Relaxed structures: W(110) on Nb2C(01−11) (anti-CdI2 structure)

The metal film is strained to fit the substrate, and the learned potential PET-MAD placed it. DFT then relaxed the substrate's upper half and the film's two nearest planes, with the rest of the film rigid.

The substrate's slab alone (20 C and 40 Nb atoms), relaxed in r2SCAN+rVV10:
60
Lattice="-7.8173 -5.6613 0 7.8173 -5.6613 0 0 0 27.1939" pbc="T T F"
C -3.127 -8.785 5.5
C 0 -8.785 5.5
C 3.127 -8.785 5.5
Nb -6.254 -4.595 5.521
Nb -3.127 -4.595 5.521
Nb -0.001 -4.595 5.521
Nb 3.127 -4.595 5.521
Nb 6.253 -4.595 5.521
C -1.564 -3.123 5.5
C 1.563 -3.123 5.5
Nb -4.69 -7.304 5.826
Nb -1.563 -7.304 5.826
Nb 1.564 -7.304 5.826
Nb 4.691 -7.304 5.826
Nb 0 -1.643 5.826
Nb -3.127 -8.972 7.8
Nb 0 -8.972 7.8
Nb 3.127 -8.972 7.8
Nb -1.563 -3.311 7.8
Nb 1.564 -3.311 7.8
C -4.69 -7.437 7.972
C -1.563 -7.437 7.972
C 1.563 -7.437 7.972
C 4.69 -7.437 7.972
C 0 -1.775 7.972
Nb -6.254 -5.909 8.168
Nb -3.127 -5.909 8.168
Nb 0 -5.909 8.168
Nb 3.127 -5.909 8.168
Nb 6.254 -5.909 8.168
Nb -4.69 -7.669 10.154
Nb -1.563 -7.669 10.154
Nb 1.564 -7.669 10.154
Nb 4.69 -7.669 10.154
Nb 0 -2.007 10.154
C -6.254 -6.141 10.35
C -3.127 -6.141 10.35
C 0 -6.141 10.35
C 3.127 -6.141 10.35
C 6.254 -6.141 10.35
Nb 0 -10.267 10.523
Nb -4.69 -4.605 10.523
Nb -1.563 -4.605 10.523
Nb 1.564 -4.605 10.523
Nb 4.691 -4.605 10.523
Nb -6.254 -6.272 12.498
Nb -3.127 -6.272 12.498
Nb 0 -6.272 12.498
Nb 3.127 -6.272 12.498
Nb 6.254 -6.272 12.498
C 0.001 -10.453 12.825
Nb -1.561 -8.981 12.804
Nb 1.566 -8.981 12.804
C -4.689 -4.791 12.825
C -1.562 -4.791 12.825
C 1.565 -4.791 12.825
C 4.692 -4.791 12.825
Nb -3.125 -3.32 12.804
Nb 0.002 -3.32 12.804
Nb 3.129 -3.32 12.804

The strained film alone (48 W atoms), relaxed in r2SCAN+rVV10:
48
Lattice="-7.8173 -5.6613 0 7.8173 -5.6613 0 0 0 27.1939" pbc="T T F"
W -0.336 -8.814 15.224
W 2.27 -7.871 15.224
W -2.942 -6.927 15.224
W 4.876 -6.927 15.224
W -0.336 -5.984 15.224
W -5.547 -5.04 15.224
W 2.27 -5.04 15.224
W -2.942 -4.097 15.224
W 4.876 -4.097 15.224
W -0.336 -3.153 15.224
W 2.27 -2.21 15.224
W -0.336 -0.322 15.224
W 0.964 -9.75 17.34
W -1.642 -7.862 17.34
W 0.964 -6.919 17.34
W -4.248 -5.975 17.34
W 3.569 -5.975 17.34
W -1.642 -5.032 17.34
W 6.175 -5.032 17.34
W 0.964 -4.088 17.34
W -4.248 -3.145 17.34
W 3.569 -3.145 17.34
W -1.642 -2.201 17.34
W 0.964 -1.258 17.34
W -0.342 -8.808 19.542
W 2.264 -7.864 19.542
W -2.947 -6.92 19.542
W 4.87 -6.92 19.542
W -0.342 -5.977 19.542
W -5.553 -5.033 19.542
W 2.264 -5.033 19.542
W -2.947 -4.09 19.542
W 4.87 -4.09 19.542
W -0.342 -3.146 19.542
W 2.264 -2.203 19.542
W -0.342 -0.316 19.542
W 0.961 -9.751 21.777
W -1.644 -7.864 21.777
W 0.961 -6.92 21.777
W -4.25 -5.977 21.777
W 3.567 -5.977 21.777
W -1.644 -5.033 21.777
W 6.173 -5.033 21.777
W 0.961 -4.09 21.777
W -4.25 -3.146 21.777
W 3.567 -3.146 21.777
W -1.644 -2.203 21.777
W 0.961 -1.259 21.777
